Relaxed point defects in Rh4AlGe3 (R3)

Each is one defect in a periodic cell, named by the atoms that it adds and removes. Nearby atoms may have rearranged, and its site needn't be the most stable one. Unless it was free, the lattice is the bulk crystal's, which may come from another functional.

One Rh vacancy (Al8Ge24Rh31), relaxed in r2SCAN:
63
Lattice="-6.8091 3.9312 5.6226 -6.8091 -3.9312 -5.6226 0 -7.8625 5.6226" pbc="T T T"
Ge -6.18 -5.6 -3.471
Ge -8.569 -3.641 -3.471
Ge -5.678 -2.552 -3.471
Rh -6.839 -7.861 -2.761
Rh -3.39 -1.992 -2.761
Rh -10.198 -1.94 -2.761
Rh -7.761 -5.371 -1.532
Rh -5.087 -4.036 -1.532
Rh -7.58 -2.387 -1.532
Ge -6.155 -9.678 -0.67
Ge -8.567 -7.601 -0.667
Ge -5.702 -6.507 -0.682
Ge -9.593 -3.602 -0.682
Ge -2.752 -3.619 -0.667
Ge -5.132 -1.685 -0.682
Ge -12.113 -1.624 -0.67
Ge -9.108 -0.574 -0.667
Ge -2.159 -0.492 -0.67
Rh -10.216 -5.894 0.05
Rh -3.406 -5.9 0.05
Rh -6.805 0.001 0.05
Al -6.809 -3.931 0.333
Rh -7.699 -9.37 1.261
Rh -5.086 -7.955 1.281
Rh -7.587 -6.341 1.271
Rh -11.155 -3.411 1.281
Rh -4.333 -3.4 1.271
Rh -8.508 -2.053 1.271
Rh -1.655 -1.983 1.261
Rh -11.074 -0.441 1.261
Rh -4.186 -0.427 1.281
Ge -2.762 -7.581 2.133
Ge -9.579 -7.532 2.146
Ge -11.994 -5.611 2.133
Ge -5.159 -5.625 2.132
Ge -9.101 -4.514 2.132
Ge -2.306 -4.53 2.146
Ge -6.168 -1.656 2.132
Ge -8.542 0.268 2.146
Ge -5.671 1.398 2.133
Rh -6.809 -3.931 2.859
Al -6.81 -7.873 3.146
Al -10.222 -1.96 3.146
Al -3.395 -1.961 3.146
Rh -11.208 -7.36 4.118
Rh -4.317 -7.355 4.082
Rh -8.517 -5.989 4.093
Rh -1.64 -6.026 4.118
Rh -11.02 -4.377 4.082
Rh -4.173 -4.381 4.093
Rh -7.738 -1.423 4.093
Rh -5.09 -0.061 4.082
Rh -7.58 1.593 4.118
Ge -6.171 -5.592 4.948
Ge -8.566 -3.654 4.948
Ge -5.69 -2.548 4.948
Al -10.228 -5.905 5.964
Al -3.391 -5.905 5.964
Al -6.809 0.016 5.964
Rh -7.73 -5.377 6.92
Rh -5.097 -4.006 6.92
Rh -7.601 -2.411 6.92
Al -6.809 -3.931 8.848

One Al vacancy (Al7Ge24Rh32), relaxed in r2SCAN:
63
Lattice="-6.8091 3.9312 5.6226 -6.8091 -3.9312 -5.6226 0 -7.8625 5.6226" pbc="T T T"
Rh -6.809 -3.931 -5.588
Ge -6.169 -5.594 -3.46
Ge -8.569 -3.654 -3.46
Ge -5.689 -2.546 -3.46
Rh -6.83 -7.863 -2.767
Rh -3.394 -1.983 -2.767
Rh -10.204 -1.947 -2.767
Rh -7.8 -5.38 -1.563
Rh -5.058 -4.065 -1.563
Rh -7.569 -2.348 -1.563
Ge -6.178 -9.509 -0.673
Ge -8.557 -7.59 -0.684
Ge -2.766 -3.616 -0.684
Ge -11.955 -1.689 -0.673
Ge -9.104 -0.588 -0.684
Ge -2.295 -0.596 -0.673
Ge -5.718 -6.37 -0.621
Ge -9.467 -3.656 -0.621
Ge -5.242 -1.767 -0.621
Rh -10.204 -5.92 0.071
Rh -3.389 -5.877 0.071
Rh -6.834 0.003 0.071
Rh -7.744 -9.317 1.27
Rh -5.082 -7.941 1.301
Rh -7.59 -6.34 1.282
Rh -11.145 -3.422 1.301
Rh -4.333 -3.404 1.282
Rh -8.504 -2.05 1.282
Rh -1.677 -2.048 1.27
Rh -11.006 -0.429 1.27
Rh -4.2 -0.431 1.301
Ge -9.582 -7.539 2.131
Ge -5.231 -5.575 2.087
Ge -9.022 -4.476 2.087
Ge -2.298 -4.529 2.131
Ge -6.175 -1.742 2.087
Ge -8.547 0.274 2.131
Ge -2.771 -7.551 2.16
Ge -11.963 -5.619 2.16
Ge -5.694 1.375 2.16
Rh -6.809 -3.931 2.946
Al -6.816 -7.861 3.155
Al -10.209 -1.96 3.155
Al -3.403 -1.973 3.155
Rh -4.367 -7.402 4.118
Rh -11.156 -7.318 4.096
Rh -8.519 -5.987 4.065
Rh -1.703 -6.003 4.096
Rh -4.174 -4.384 4.065
Rh -11.036 -4.31 4.118
Rh -7.735 -1.422 4.065
Rh -5.024 -0.081 4.118
Rh -7.568 1.527 4.096
Ge -6.172 -5.596 4.937
Ge -8.569 -3.651 4.937
Ge -5.686 -2.547 4.937
Al -10.215 -5.875 5.958
Al -3.422 -5.909 5.958
Al -6.79 -0.009 5.958
Rh -7.738 -5.365 6.889
Rh -5.103 -4.019 6.889
Rh -7.586 -2.41 6.889
Al -6.809 -3.931 8.767

One Ge vacancy (Al8Ge23Rh32), relaxed in r2SCAN:
63
Lattice="-6.8091 3.9312 5.6226 -6.8091 -3.9312 -5.6226 0 -7.8625 5.6226" pbc="T T T"
Rh -6.803 -3.919 -5.588
Ge -6.166 -5.595 -3.486
Ge -8.595 -3.652 -3.456
Ge -5.674 -2.547 -3.507
Rh -6.792 -7.87 -2.756
Rh -3.408 -2.01 -2.713
Rh -5.125 -4.039 -1.591
Rh -7.756 -5.368 -1.526
Rh -7.627 -2.355 -1.516
Ge -6.16 -9.515 -0.664
Ge -8.571 -7.586 -0.671
Ge -5.69 -6.492 -0.687
Ge -9.582 -3.617 -0.674
Ge -11.957 -1.696 -0.698
Ge -5.16 -1.708 -0.672
Ge -2.271 -0.601 -0.682
Ge -9.09 -0.524 -0.483
Rh -10.204 -5.891 0.049
Rh -3.409 -5.892 0.033
Rh -6.796 0.002 0.069
Al -6.804 -3.927 0.326
Rh -4.297 -3.39 1.183
Rh -7.757 -9.329 1.295
Rh -5.072 -7.958 1.288
Rh -7.591 -6.333 1.279
Rh -11.156 -3.406 1.286
Rh -8.502 -2.149 1.275
Rh -1.668 -2.034 1.269
Rh -10.997 -0.46 1.261
Rh -4.193 -0.451 1.286
Ge -11.95 -5.627 2.145
Ge -5.15 -5.603 2.093
Ge -9.09 -4.521 2.143
Ge -2.283 -4.493 2.115
Ge -6.268 -1.58 2.114
Ge -9.562 -7.596 2.164
Ge -2.752 -7.606 2.152
Ge -5.83 1.316 2.158
Rh -6.784 -3.907 2.844
Rh -3.494 1.941 2.849
Al -3.42 -1.992 3.131
Al -10.165 -1.931 3.121
Al -6.805 -7.867 3.159
Rh -4.181 -4.382 4.049
Rh -4.324 -7.358 4.093
Rh -11.129 -7.345 4.09
Rh -8.47 -5.996 4.086
Rh -1.682 -5.974 4.094
Rh -10.971 -4.382 4.116
Rh -7.745 -1.48 4.099
Rh -5.098 -0.137 4.105
Rh -7.517 1.558 4.117
Ge -9.543 0.277 4.753
Ge -5.68 -2.559 4.932
Ge -6.159 -5.588 4.955
Ge -8.576 -3.667 4.966
Al -10.162 -5.942 6.017
Al -3.424 -5.902 5.959
Al -6.82 -0.005 5.96
Rh -7.765 -5.311 6.859
Rh -5.098 -4.013 6.891
Rh -7.6 -2.38 6.918
Al -6.801 -3.936 8.759
